VMo5Ge2 (P-4m2)

VMo5Ge2 was built from TiMo5Ge2 (P-4m2; itself a constructed crystal) by replacing Ti by V.

Method
Our DFT code relaxed the cell in r2SCAN, with our DFT code's soft PAW datasets, plane waves to 500 eV, Gaussian smearing of 0.1 eV. A copy was also relaxed with the hybrid HSE06 (our DFT code) and PBEsol (our DFT code).

Computing times, on virtual CPUs of a shared AMD EPYC server
Method | k-points | One run
r2SCAN (our DFT code) | 8×8×8 | 84 s on 1 CPU
PBEsol (our DFT code) | 8×8×8 | 65 s on 1 CPU
r2SCAN+SOC (our DFT code) | 8×8×8 | 1.8 min on 2 CPUs
MS-B86bl (VASP) | 8×8×8 | not given
HSE06 (our DFT code) | 7×7×7 | 67 s on 6 CPUs
One run is the wall time to compute the 8-atom cell from scratch, at fixed geometry with those k-points, plus any analysis of its bands, orbitals and charges, which differs between methods.

The resistivity is only the part that phonons cause in a perfect, ordered crystal, by the Boltzmann equation with harmonic phonons and no thermal expansion. In tests, half of 74 compounds measured 1.1 to 2 times r2SCAN's value, or 1.2 to 2.1 times PBEsol's, in part from their defects. A quarter measured more, carbides often several times as much, and a few about a third less than was computed. The mean over directions is the inverse of the mean conductivity, and is near a polycrystal's value. HSE06 tends to make a metal's bands too wide and its moments too large, so a GGA is often nearer to measurement.

Structure
The crystal is tetragonal (P-4m2). Its primitive cell in extended XYZ format, in Å:
8
Lattice="4.9257 0 0 0 4.9257 0 0 0 4.8513" pbc="T T T"
V 0 0 0
Ge 2.463 0 3.664
Ge 0 2.463 1.188
Mo 0 0 2.426
Mo 2.463 1.23 1.217
Mo 1.23 2.463 3.635
Mo 2.463 3.696 1.217
Mo 3.696 2.463 3.635

Stability
At 0 K, r2SCAN finds no imaginary vibration in a supercell of 96 atoms.

Properties
Method | Formation energy (eV/atom) | Volume per atom (Å³) | Resistivity from phonons at 300 K (mean over directions), in μΩ cm | Bulk modulus (GPa)
r2SCAN | −0.232 | 14.71 | 21.8 | n/a
HSE06 | −0.258 | 14.48 | n/a | n/a
PBEsol | −0.271 | 14.47 | 20.4 | 250

It has no band gap in r2SCAN, and the states at the Fermi level are mainly Mo d and V d. It has none in HSE06 either.